Relaxed structures from a DFT study of C in place of N at the 180° domain wall on (21-30) in wurtzite AlN

They can include metastable forms and reference structures, such as a clean host or a free molecule. Learned potentials proposed many of the starting structures, and made any amorphous part.

The defect with the wall at one place (Al108CN107, charge -1), relaxed in r2SCAN+rVV10:
216
Lattice="9.8285 0 0 0 8.3758 0 -0.0001 2.9919 28.0527" pbc="T T T"
N 2.596 0.246 0.386
N 7.509 0.247 0.386
Al 4.519 0.258 0.383
Al 9.433 0.258 0.385
N 0.138 2.027 0.736
Al 2.062 2.015 0.73
N 5.052 2.028 0.733
Al 6.976 2.016 0.728
N 2.593 5.639 1.426
Al 4.521 5.641 1.427
N 7.506 5.639 1.426
Al 9.434 5.641 1.429
Al 2.045 7.421 1.738
Al 6.959 7.422 1.737
N 0.15 7.427 1.753
N 5.065 7.427 1.752
N 2.606 2.643 2.443
Al 4.503 2.641 2.433
N 7.519 2.643 2.442
Al 9.417 2.641 2.434
N 0.149 4.431 2.788
Al 2.047 4.436 2.776
N 5.063 4.431 2.787
Al 6.961 4.436 2.776
N 2.602 8.026 3.474
Al 4.504 8.027 3.475
N 7.516 8.026 3.474
Al 9.418 8.028 3.475
N 0.145 1.445 3.822
Al 2.048 1.443 3.819
N 5.06 1.445 3.821
Al 6.962 1.443 3.819
N 2.603 5.032 4.509
Al 4.505 5.031 4.511
N 7.517 5.032 4.509
Al 9.419 5.031 4.511
N 0.145 6.826 4.853
Al 2.049 6.827 4.851
N 5.059 6.826 4.853
Al 6.963 6.827 4.851
N 2.602 2.042 5.546
Al 4.506 2.041 5.547
N 7.517 2.042 5.546
Al 9.42 2.041 5.547
N 0.145 3.837 5.89
Al 2.047 3.837 5.887
N 5.06 3.837 5.89
Al 6.962 3.837 5.888
N 2.602 7.424 6.578
Al 4.505 7.425 6.579
N 7.517 7.424 6.578
Al 9.419 7.425 6.579
N 0.145 0.842 6.924
Al 2.047 0.841 6.923
N 5.059 0.842 6.925
Al 6.961 0.841 6.923
N 2.606 4.437 7.612
Al 4.504 4.432 7.622
N 7.52 4.437 7.612
Al 9.418 4.433 7.622
N 0.148 6.225 7.956
Al 2.046 6.227 7.965
N 5.063 6.225 7.957
Al 6.96 6.228 7.966
N 2.608 1.442 8.645
N 7.522 1.442 8.646
Al 4.502 1.447 8.66
Al 9.416 1.448 8.659
N 0.136 3.23 8.972
Al 2.063 3.227 8.97
N 5.05 3.23 8.974
Al 6.977 3.228 8.972
N 2.595 6.84 9.666
N 7.509 6.84 9.667
Al 4.519 6.853 9.671
Al 9.433 6.853 9.67
N 0.139 8.622 10.008
Al 2.062 8.61 10.011
N 5.052 8.622 10.012
Al 6.976 8.611 10.014
Al 0.239 3.848 10.784
N 2.163 3.836 10.769
Al 5.153 3.848 10.786
N 7.077 3.836 10.77
Al 2.696 5.605 11.128
N 4.62 5.618 11.116
Al 7.61 5.606 11.129
N 9.535 5.618 11.114
Al 0.237 9.232 11.822
N 2.166 9.229 11.805
Al 5.151 9.231 11.828
N 7.079 9.229 11.809
Al 2.711 2.635 12.138
N 4.606 2.641 12.137
Al 7.626 2.636 12.14
N 9.52 2.642 12.133
Al 0.252 6.231 12.833
N 2.15 6.232 12.825
Al 5.167 6.23 12.834
N 7.064 6.232 12.828
Al 2.709 8.026 13.172
N 4.607 8.02 13.169
Al 7.622 8.026 13.178
N 9.52 8.021 13.158
Al 0.25 3.244 13.875
N 2.153 3.24 13.857
Al 5.165 3.241 13.878
N 7.066 3.24 13.86
Al 2.703 5.033 14.222
N 4.607 5.034 14.206
Al 7.623 5.033 14.224
N 9.524 5.036 14.203
Al 0.248 8.621 14.898
N 2.151 8.622 14.883
Al 5.165 8.619 14.912
N 7.063 8.621 14.893
Al 2.704 2.038 15.248
N 4.607 2.038 15.24
N 9.521 2.038 15.227
Al 7.618 2.039 15.253
N 2.146 5.631 15.934
Al 5.164 5.631 15.946
N 7.065 5.63 15.937
Al 0.239 5.637 15.956
N 9.518 7.437 16.248
Al 2.704 7.428 16.28
N 4.603 7.421 16.27
Al 7.618 7.429 16.3
Al 0.244 2.637 16.97
N 2.15 2.635 16.96
Al 5.162 2.638 16.982
N 7.059 2.634 16.968
Al 2.704 4.425 17.319
N 4.603 4.431 17.307
Al 7.618 4.431 17.336
N 9.517 4.41 17.297
Al 0.254 8.023 18.011
N 2.177 8.044 17.979
Al 5.13 8.017 18.023
N 7.021 8.026 18.002
N 9.518 9.837 18.339
Al 2.701 9.82 18.355
N 4.601 9.828 18.361
Al 7.617 9.802 18.357
N 2.176 4.983 19.042
N 7.022 5.012 19.048
Al 0.253 5.017 19.051
Al 5.13 5.035 19.055
Al 2.611 6.821 19.398
N 4.555 6.824 19.399
Al 7.644 6.82 19.397
C 9.566 6.821 19.399
Al 0.235 10.388 20.088
N 2.144 10.398 20.091
Al 5.163 10.413 20.09
N 7.062 10.404 20.089
Al 2.7 3.817 20.432
N 4.601 3.825 20.447
Al 7.62 3.831 20.421
N 9.519 3.795 20.442
Al 0.254 7.419 21.134
Al 5.13 7.418 21.119
N 7.022 7.422 21.142
N 2.177 7.43 21.172
Al 2.704 9.216 21.477
N 4.603 9.226 21.481
Al 7.618 9.202 21.467
N 9.518 9.226 21.509
Al 0.237 4.435 22.15
N 2.145 4.428 22.167
Al 5.163 4.429 22.159
N 7.065 4.429 22.164
Al 2.704 6.222 22.515
N 4.603 6.216 22.524
Al 7.619 6.231 22.496
N 9.519 6.221 22.551
Al 0.245 9.823 23.205
N 2.151 9.822 23.217
Al 5.162 9.817 23.196
N 7.063 9.818 23.21
Al 2.703 3.239 23.539
Al 7.623 3.237 23.534
N 4.607 3.237 23.555
N 9.522 3.242 23.561
Al 0.247 6.824 24.242
Al 5.164 6.824 24.23
N 7.064 6.824 24.247
N 2.152 6.822 24.256
Al 2.707 8.616 24.575
N 4.609 8.618 24.591
Al 7.622 8.617 24.573
N 9.524 8.621 24.6
Al 0.25 3.837 25.274
N 2.15 3.84 25.28
Al 5.166 3.833 25.272
N 7.063 3.838 25.277
Al 2.711 5.628 25.623
N 4.608 5.625 25.627
Al 7.624 5.629 25.617
N 9.52 5.626 25.638
Al 0.254 9.225 26.315
N 2.149 9.219 26.317
Al 5.168 9.224 26.31
N 7.063 9.219 26.315
Al 2.694 11.005 26.623
N 4.622 11.007 26.641
Al 7.609 11.005 26.621
N 9.537 11.008 26.644
N 2.164 6.241 27.34
N 7.077 6.242 27.337
Al 0.239 6.255 27.329
Al 5.153 6.255 27.323
Al 2.696 8.012 27.667
N 4.62 8.024 27.681
Al 7.61 8.012 27.666
N 9.535 8.024 27.685

The defect with the wall at one place (Al108CN107, charge -1), relaxed in r2SCAN+rVV10:
216
Lattice="9.8285 0 0 0 8.3758 0 -0.0001 2.9919 28.0527" pbc="T T T"
N 2.593 0.246 0.373
N 7.506 0.246 0.371
Al 4.516 0.257 0.388
Al 9.431 0.258 0.386
N 0.135 2.028 0.717
Al 2.059 2.015 0.732
N 5.049 2.028 0.718
Al 6.974 2.014 0.73
N 2.591 5.638 1.412
Al 4.518 5.641 1.43
N 7.504 5.639 1.407
Al 9.433 5.642 1.425
N 0.149 7.427 1.736
Al 2.044 7.421 1.742
N 5.063 7.426 1.739
Al 6.958 7.421 1.74
N 2.605 2.641 2.43
Al 4.502 2.64 2.436
N 7.519 2.642 2.427
Al 9.417 2.641 2.435
N 0.15 4.431 2.761
Al 2.047 4.435 2.78
N 5.062 4.43 2.772
Al 6.96 4.435 2.774
N 2.603 8.025 3.462
Al 4.504 8.026 3.48
N 7.517 8.025 3.459
Al 9.419 8.029 3.477
N 0.145 1.445 3.806
Al 2.046 1.443 3.826
N 5.062 1.443 3.808
Al 6.966 1.443 3.824
N 2.607 5.031 4.496
Al 4.504 5.028 4.514
N 7.518 5.032 4.486
Al 9.421 5.031 4.5
N 0.148 6.823 4.83
N 5.062 6.824 4.843
Al 2.051 6.824 4.855
Al 6.965 6.823 4.85
N 2.604 2.039 5.539
Al 4.505 2.04 5.548
N 7.523 2.04 5.536
Al 9.431 2.046 5.558
N 0.151 3.846 5.85
Al 2.051 3.838 5.903
N 5.066 3.83 5.873
Al 6.965 3.837 5.883
N 2.609 7.419 6.571
Al 4.507 7.423 6.585
N 7.519 7.42 6.562
Al 9.425 7.422 6.572
N 0.152 0.82 6.899
Al 2.051 0.841 6.939
N 5.066 0.84 6.91
Al 6.965 0.834 6.921
N 2.648 4.435 7.605
Al 4.539 4.426 7.626
Al 9.414 4.431 7.614
N 7.492 4.453 7.581
N 0.151 6.246 7.941
Al 2.052 6.212 7.959
N 5.068 6.238 7.964
Al 6.967 6.229 7.958
N 7.493 1.393 8.644
N 2.647 1.422 8.651
Al 4.539 1.444 8.657
Al 9.416 1.426 8.653
C 0.105 3.23 9.002
Al 2.026 3.23 9
N 5.114 3.233 9.001
Al 7.058 3.23 9
N 2.606 6.814 9.691
Al 4.506 6.823 9.692
N 7.525 6.807 9.694
Al 9.434 6.797 9.691
N 0.15 8.581 10.044
Al 2.049 8.616 10.023
N 5.068 8.61 10.049
Al 6.969 8.602 10.034
N 2.647 3.832 10.745
Al 4.539 3.828 10.721
Al 9.414 3.829 10.736
N 7.492 3.84 10.774
N 0.151 5.636 11.111
Al 2.051 5.612 11.07
N 5.066 5.636 11.083
Al 6.965 5.626 11.079
N 2.604 9.214 11.767
Al 4.506 9.215 11.761
N 7.524 9.213 11.769
Al 9.432 9.22 11.752
Al 2.05 2.641 12.099
N 5.066 2.625 12.127
Al 6.965 2.631 12.117
N 0.15 2.631 12.153
N 2.607 6.228 12.812
Al 4.507 6.226 12.799
N 7.518 6.231 12.819
Al 9.424 6.233 12.808
Al 2.046 8.022 13.137
Al 6.966 8.024 13.141
N 0.147 8.027 13.163
N 5.062 8.022 13.157
N 2.605 3.233 13.849
Al 4.505 3.233 13.832
Al 9.422 3.234 13.845
N 7.517 3.232 13.858
N 0.145 5.03 14.203
Al 2.047 5.026 14.175
N 5.06 5.028 14.193
Al 6.962 5.026 14.178
N 2.606 8.624 14.879
Al 4.504 8.619 14.874
N 7.52 8.625 14.883
Al 9.419 8.623 14.877
N 0.149 2.036 15.24
Al 2.045 2.038 15.22
N 5.061 2.035 15.229
Al 6.958 2.038 15.225
N 2.607 5.629 15.917
Al 4.501 5.634 15.912
N 7.52 5.629 15.919
Al 9.415 5.635 15.917
N 0.132 7.418 16.246
Al 2.061 7.415 16.224
N 5.047 7.417 16.243
Al 6.976 7.414 16.225
N 2.592 2.651 16.939
Al 4.516 2.664 16.926
N 7.505 2.651 16.943
Al 9.431 2.664 16.931
N 0.135 4.434 17.287
Al 2.059 4.422 17.268
N 5.049 4.434 17.283
Al 6.973 4.422 17.269
Al 0.237 8.036 18.04
N 2.16 8.024 18.041
Al 5.15 8.035 18.038
N 7.074 8.023 18.041
Al 2.694 9.793 18.383
N 4.618 9.805 18.387
Al 7.607 9.792 18.385
N 9.531 9.805 18.391
Al 0.236 5.043 19.084
N 2.163 5.04 19.081
Al 5.149 5.043 19.082
N 7.076 5.04 19.081
Al 2.71 6.823 19.392
N 4.605 6.829 19.407
Al 7.624 6.822 19.393
N 9.519 6.829 19.408
Al 0.252 10.418 20.089
N 2.15 10.42 20.098
Al 5.166 10.418 20.088
N 7.064 10.42 20.099
Al 2.708 3.838 20.432
N 4.606 3.833 20.442
Al 7.622 3.838 20.432
N 9.521 3.833 20.443
Al 0.252 7.429 21.13
N 2.153 7.428 21.129
Al 5.166 7.429 21.13
N 7.067 7.428 21.129
Al 2.707 9.22 21.474
N 4.61 9.222 21.476
Al 7.622 9.22 21.474
N 9.524 9.222 21.477
Al 0.251 4.433 22.166
N 2.153 4.434 22.165
Al 5.165 4.433 22.166
N 7.067 4.433 22.165
Al 2.706 6.229 22.506
N 4.61 6.228 22.508
Al 7.621 6.229 22.506
N 9.524 6.228 22.508
Al 0.249 9.819 23.202
N 2.153 9.82 23.201
Al 5.163 9.818 23.202
N 7.067 9.82 23.201
Al 2.708 3.239 23.543
N 4.61 3.238 23.545
Al 7.622 3.239 23.543
N 9.524 3.238 23.545
Al 0.25 6.827 24.234
N 2.153 6.825 24.233
Al 5.165 6.827 24.235
N 7.067 6.825 24.233
Al 2.709 8.618 24.578
N 4.61 8.62 24.58
Al 7.623 8.618 24.578
N 9.525 8.62 24.579
Al 0.251 3.834 25.277
N 2.15 3.839 25.267
Al 5.165 3.834 25.277
N 7.063 3.839 25.267
Al 2.709 5.629 25.621
N 4.607 5.627 25.612
Al 7.624 5.628 25.62
N 9.521 5.627 25.611
Al 0.253 9.225 26.314
N 2.148 9.219 26.301
Al 5.167 9.225 26.315
N 7.061 9.219 26.3
Al 2.692 11.005 26.627
N 4.62 11.007 26.629
Al 7.606 11.004 26.625
N 9.534 11.007 26.627
N 2.161 6.242 27.322
N 7.074 6.241 27.321
Al 0.237 6.254 27.325
Al 5.15 6.254 27.326
Al 2.693 8.012 27.669
N 4.617 8.023 27.667
Al 7.607 8.012 27.666
N 9.53 8.023 27.663

The defect with the wall at one place (Al108CN107, charge -1), relaxed in r2SCAN+rVV10:
216
Lattice="9.8285 0 0 0 8.3758 0 -0.0001 2.9919 28.0527" pbc="T T T"
N 2.592 0.246 0.378
N 7.506 0.246 0.378
Al 4.516 0.258 0.385
Al 9.43 0.258 0.385
N 0.134 2.028 0.725
Al 2.059 2.015 0.728
N 5.048 2.028 0.724
Al 6.973 2.015 0.728
N 2.589 5.638 1.417
Al 4.517 5.641 1.428
N 7.503 5.638 1.417
Al 9.431 5.641 1.428
N 0.147 7.427 1.743
Al 2.042 7.421 1.738
N 5.061 7.427 1.744
Al 6.956 7.421 1.738
N 2.602 2.643 2.434
Al 4.5 2.641 2.433
N 7.516 2.643 2.434
Al 9.414 2.641 2.433
N 0.145 4.431 2.778
Al 2.044 4.436 2.777
N 5.06 4.431 2.779
Al 6.958 4.436 2.777
N 2.599 8.026 3.464
Al 4.5 8.027 3.475
N 7.513 8.026 3.465
Al 9.414 8.028 3.474
N 0.142 1.445 3.812
Al 2.045 1.443 3.819
N 5.056 1.444 3.813
Al 6.959 1.443 3.82
N 2.599 5.031 4.501
Al 4.501 5.031 4.512
N 7.513 5.032 4.502
Al 9.416 5.031 4.511
N 0.142 6.826 4.841
Al 2.046 6.827 4.85
N 5.056 6.826 4.844
Al 6.96 6.827 4.851
N 2.6 2.042 5.537
Al 4.503 2.041 5.548
N 7.513 2.042 5.539
Al 9.417 2.042 5.546
N 0.142 3.836 5.88
Al 2.044 3.836 5.888
N 5.057 3.836 5.882
Al 6.959 3.837 5.889
N 2.6 7.424 6.567
Al 4.502 7.425 6.579
N 7.513 7.424 6.569
Al 9.416 7.426 6.575
N 0.142 0.843 6.914
Al 2.043 0.841 6.923
N 5.057 0.842 6.918
Al 6.958 0.841 6.925
N 2.603 4.435 7.605
Al 4.502 4.431 7.624
N 7.518 4.436 7.606
Al 9.416 4.432 7.622
N 0.146 6.225 7.938
N 5.06 6.224 7.946
Al 2.043 6.226 7.961
Al 6.957 6.227 7.965
N 2.606 1.442 8.639
N 7.519 1.441 8.642
Al 4.5 1.448 8.663
Al 9.414 1.448 8.66
N 0.131 3.23 8.966
Al 2.055 3.227 8.974
N 5.051 3.229 8.968
Al 6.98 3.228 8.976
N 2.598 6.838 9.649
Al 4.52 6.85 9.668
N 7.5 6.842 9.657
Al 9.426 6.852 9.657
N 0.14 8.617 9.994
Al 2.061 8.604 10.008
N 5.048 8.621 10.009
Al 6.972 8.609 10.017
N 2.157 3.833 10.768
Al 5.156 3.848 10.787
N 7.078 3.835 10.771
Al 0.229 3.851 10.796
Al 2.694 5.604 11.118
N 4.616 5.614 11.105
Al 7.613 5.609 11.138
N 9.536 5.63 11.082
Al 0.234 9.226 11.815
N 2.167 9.221 11.797
Al 5.151 9.23 11.831
N 7.072 9.223 11.81
Al 2.711 2.625 12.131
N 4.603 2.638 12.129
Al 7.624 2.632 12.149
N 9.515 2.616 12.117
Al 0.262 6.229 12.826
Al 5.137 6.224 12.838
N 7.024 6.234 12.821
N 2.178 6.251 12.799
Al 2.707 8.025 13.17
N 4.602 8.03 13.184
Al 7.622 8.009 13.172
N 9.519 8.038 13.16
Al 0.258 3.224 13.873
N 2.18 3.189 13.859
Al 5.135 3.243 13.878
N 7.026 3.219 13.867
Al 2.615 5.025 14.218
N 4.559 5.031 14.217
Al 7.648 5.025 14.218
C 9.57 5.027 14.217
Al 0.239 8.592 14.91
N 2.147 8.601 14.91
Al 5.167 8.617 14.912
N 7.066 8.608 14.908
Al 2.701 2.022 15.25
Al 7.622 2.036 15.239
N 4.604 2.03 15.265
N 9.522 2 15.26
Al 5.133 5.624 15.938
Al 0.257 5.624 15.953
N 2.179 5.635 15.991
N 7.024 5.628 15.961
Al 2.705 7.421 16.296
N 4.605 7.431 16.3
Al 7.62 7.408 16.287
N 9.519 7.431 16.327
Al 0.238 2.64 16.969
N 2.146 2.633 16.986
Al 5.165 2.634 16.978
N 7.067 2.634 16.984
Al 2.705 4.427 17.334
N 4.605 4.421 17.344
Al 7.62 4.436 17.315
N 9.52 4.426 17.37
Al 0.246 8.028 18.023
N 2.151 8.026 18.035
Al 5.163 8.021 18.014
N 7.063 8.023 18.029
Al 2.703 9.819 18.36
N 4.607 9.816 18.374
Al 7.623 9.817 18.356
N 9.523 9.821 18.38
Al 0.247 5.029 19.062
N 2.152 5.029 19.075
Al 5.164 5.028 19.05
N 7.064 5.031 19.066
Al 2.705 6.825 19.398
N 4.608 6.824 19.408
Al 7.621 6.825 19.396
N 9.523 6.827 19.418
Al 0.248 10.419 20.09
N 2.152 10.418 20.102
Al 5.164 10.415 20.087
N 7.066 10.416 20.098
Al 2.707 3.835 20.438
N 4.61 3.833 20.447
Al 7.621 3.835 20.432
N 9.522 3.834 20.457
Al 0.249 7.426 21.128
N 2.153 7.425 21.138
Al 5.163 7.424 21.123
N 7.066 7.425 21.136
Al 2.707 9.22 21.47
N 4.609 9.219 21.48
Al 7.621 9.22 21.468
N 9.524 9.22 21.483
Al 0.25 4.433 22.167
N 2.153 4.434 22.174
Al 5.164 4.432 22.161
N 7.066 4.434 22.171
Al 2.707 6.228 22.507
N 4.61 6.227 22.515
Al 7.621 6.228 22.506
N 9.524 6.228 22.518
Al 0.249 9.818 23.2
N 2.153 9.819 23.207
Al 5.163 9.817 23.198
N 7.067 9.818 23.206
Al 2.709 3.237 23.542
Al 7.622 3.238 23.54
N 4.61 3.237 23.551
N 9.524 3.237 23.554
Al 0.25 6.827 24.234
N 2.153 6.825 24.242
Al 5.165 6.826 24.232
N 7.067 6.825 24.241
Al 2.709 8.618 24.576
N 4.611 8.62 24.586
Al 7.623 8.618 24.575
N 9.525 8.62 24.588
Al 0.251 3.833 25.276
N 2.15 3.838 25.274
Al 5.165 3.833 25.274
N 7.064 3.838 25.273
Al 2.71 5.628 25.619
N 4.607 5.626 25.618
Al 7.624 5.628 25.619
N 9.521 5.627 25.62
Al 0.253 9.225 26.314
N 2.148 9.219 26.308
Al 5.167 9.225 26.313
N 7.062 9.219 26.308
Al 2.692 11.004 26.624
N 4.621 11.007 26.635
Al 7.606 11.005 26.624
N 9.535 11.007 26.636
N 2.161 6.241 27.329
N 7.075 6.241 27.328
Al 0.236 6.254 27.324
Al 5.15 6.254 27.323
Al 2.693 8.012 27.667
N 4.617 8.024 27.674
Al 7.607 8.012 27.667
N 9.532 8.024 27.674

The defect with the wall at one place (Al108CN107, charge -1), relaxed in r2SCAN+rVV10:
216
Lattice="9.8285 0 0 0 8.3758 0 -0.0001 2.9919 28.0527" pbc="T T T"
N 2.592 0.246 0.378
N 7.506 0.246 0.379
Al 4.516 0.258 0.385
Al 9.43 0.258 0.385
N 0.134 2.029 0.724
Al 2.059 2.015 0.728
N 5.048 2.029 0.724
Al 6.973 2.015 0.728
N 2.589 5.638 1.417
Al 4.517 5.641 1.428
N 7.503 5.638 1.418
Al 9.431 5.641 1.428
N 0.147 7.427 1.744
Al 2.042 7.421 1.737
N 5.061 7.426 1.744
Al 6.956 7.421 1.738
N 2.602 2.643 2.433
Al 4.5 2.641 2.433
N 7.516 2.643 2.434
Al 9.414 2.641 2.432
N 0.145 4.431 2.779
Al 2.044 4.436 2.777
N 5.06 4.431 2.78
Al 6.958 4.436 2.778
N 2.599 8.026 3.464
Al 4.5 8.027 3.475
N 7.513 8.026 3.466
Al 9.414 8.027 3.474
N 0.142 1.445 3.81
Al 2.044 1.443 3.817
N 5.056 1.444 3.811
Al 6.958 1.443 3.819
N 2.599 5.032 4.501
Al 4.501 5.031 4.512
N 7.513 5.032 4.503
Al 9.415 5.032 4.512
N 0.141 6.827 4.842
Al 2.045 6.828 4.849
N 5.056 6.826 4.845
Al 6.96 6.828 4.853
N 2.6 2.041 5.535
Al 4.502 2.04 5.545
N 7.513 2.042 5.537
Al 9.416 2.041 5.544
N 0.142 3.834 5.881
Al 2.045 3.835 5.889
N 5.057 3.834 5.882
Al 6.959 3.836 5.892
N 2.6 7.426 6.567
Al 4.503 7.425 6.582
N 7.513 7.426 6.572
Al 9.416 7.426 6.579
N 0.142 0.846 6.913
Al 2.044 0.844 6.922
N 5.057 0.844 6.916
Al 6.958 0.845 6.927
N 2.599 4.43 7.605
Al 4.502 4.433 7.618
N 7.514 4.431 7.609
Al 9.416 4.433 7.618
N 0.141 6.227 7.94
N 5.059 6.226 7.949
Al 2.042 6.225 7.952
Al 6.959 6.225 7.962
N 2.604 1.445 8.636
N 7.516 1.445 8.643
Al 4.502 1.44 8.659
Al 9.415 1.442 8.658
N 0.142 3.234 8.986
Al 2.038 3.234 9.002
N 5.062 3.232 8.985
Al 6.961 3.238 9.011
N 2.611 6.827 9.658
Al 4.5 6.831 9.692
N 7.516 6.823 9.679
Al 9.414 6.828 9.688
N 0.136 8.609 9.989
Al 2.061 8.606 9.999
N 5.048 8.613 10.004
Al 6.976 8.61 10.012
N 2.592 3.841 10.693
Al 4.513 3.857 10.705
N 7.505 3.854 10.708
Al 9.434 3.867 10.721
N 0.156 5.638 11.012
Al 2.069 5.621 11.035
N 5.034 5.627 11.039
Al 6.959 5.622 11.066
Al 0.235 9.226 11.809
N 2.163 9.212 11.791
Al 5.153 9.232 11.825
N 7.071 9.216 11.806
N 4.615 2.624 12.144
N 9.532 2.603 12.133
Al 2.695 2.601 12.156
Al 7.61 2.612 12.175
N 2.208 6.248 12.81
Al 0.252 6.236 12.855
Al 5.105 6.232 12.87
N 7.021 6.242 12.852
Al 2.71 8.019 13.167
N 4.599 8.038 13.184
Al 7.623 8.001 13.171
N 9.518 8.037 13.158
Al 0.259 3.223 13.865
N 2.176 3.19 13.862
Al 5.137 3.241 13.871
N 7.025 3.222 13.87
Al 2.62 5.023 14.213
N 4.555 5.023 14.223
Al 7.646 5.03 14.211
C 9.564 5.022 14.219
Al 0.239 8.595 14.91
N 2.146 8.602 14.907
Al 5.169 8.622 14.913
N 7.067 8.613 14.908
Al 7.623 2.037 15.243
Al 2.702 2.021 15.252
N 4.604 2.032 15.267
N 9.522 2.002 15.26
Al 5.135 5.622 15.942
Al 0.257 5.623 15.952
N 2.178 5.634 15.988
N 7.024 5.628 15.962
Al 2.704 7.42 16.293
N 4.605 7.431 16.298
Al 7.619 7.408 16.285
N 9.52 7.431 16.325
Al 0.239 2.64 16.969
N 2.146 2.633 16.987
Al 5.165 2.635 16.979
N 7.067 2.635 16.985
Al 2.705 4.428 17.333
N 4.604 4.421 17.345
Al 7.62 4.438 17.315
N 9.52 4.426 17.369
Al 0.246 8.028 18.022
N 2.152 8.026 18.033
Al 5.163 8.022 18.013
N 7.063 8.023 18.028
Al 2.703 9.819 18.36
N 4.607 9.816 18.374
Al 7.623 9.817 18.357
N 9.523 9.821 18.379
Al 0.247 5.029 19.062
N 2.152 5.03 19.075
Al 5.165 5.029 19.051
N 7.064 5.031 19.067
Al 2.705 6.825 19.397
N 4.608 6.825 19.408
Al 7.621 6.825 19.395
N 9.523 6.827 19.417
Al 0.248 10.419 20.09
N 2.152 10.418 20.102
Al 5.164 10.415 20.087
N 7.066 10.416 20.099
Al 2.708 3.835 20.438
N 4.61 3.833 20.447
Al 7.622 3.836 20.433
N 9.523 3.834 20.457
Al 0.25 7.426 21.127
N 2.153 7.426 21.138
Al 5.164 7.424 21.122
N 7.066 7.426 21.136
Al 2.707 9.22 21.47
N 4.61 9.219 21.48
Al 7.622 9.22 21.468
N 9.524 9.22 21.483
Al 0.25 4.433 22.166
N 2.153 4.434 22.174
Al 5.165 4.432 22.162
N 7.067 4.434 22.171
Al 2.708 6.228 22.507
N 4.61 6.227 22.515
Al 7.622 6.228 22.506
N 9.524 6.228 22.518
Al 0.249 9.818 23.2
N 2.153 9.819 23.207
Al 5.164 9.817 23.199
N 7.068 9.819 23.206
Al 2.709 3.238 23.542
Al 7.623 3.238 23.54
N 4.611 3.237 23.551
N 9.524 3.237 23.554
Al 0.251 6.827 24.234
N 2.154 6.825 24.241
Al 5.165 6.827 24.232
N 7.067 6.825 24.241
Al 2.709 8.618 24.576
N 4.611 8.62 24.586
Al 7.624 8.618 24.576
N 9.525 8.62 24.588
Al 0.252 3.834 25.276
N 2.15 3.839 25.274
Al 5.166 3.833 25.274
N 7.064 3.839 25.274
Al 2.71 5.628 25.619
N 4.608 5.627 25.618
Al 7.624 5.628 25.619
N 9.522 5.627 25.619
Al 0.253 9.225 26.314
N 2.148 9.219 26.308
Al 5.168 9.225 26.313
N 7.063 9.219 26.308
Al 2.693 11.004 26.624
N 4.621 11.007 26.635
Al 7.607 11.005 26.624
N 9.535 11.007 26.636
N 2.161 6.241 27.328
N 7.075 6.241 27.328
Al 0.237 6.255 27.324
Al 5.151 6.254 27.323
Al 2.694 8.012 27.667
N 4.618 8.024 27.674
Al 7.608 8.012 27.667
N 9.532 8.024 27.674
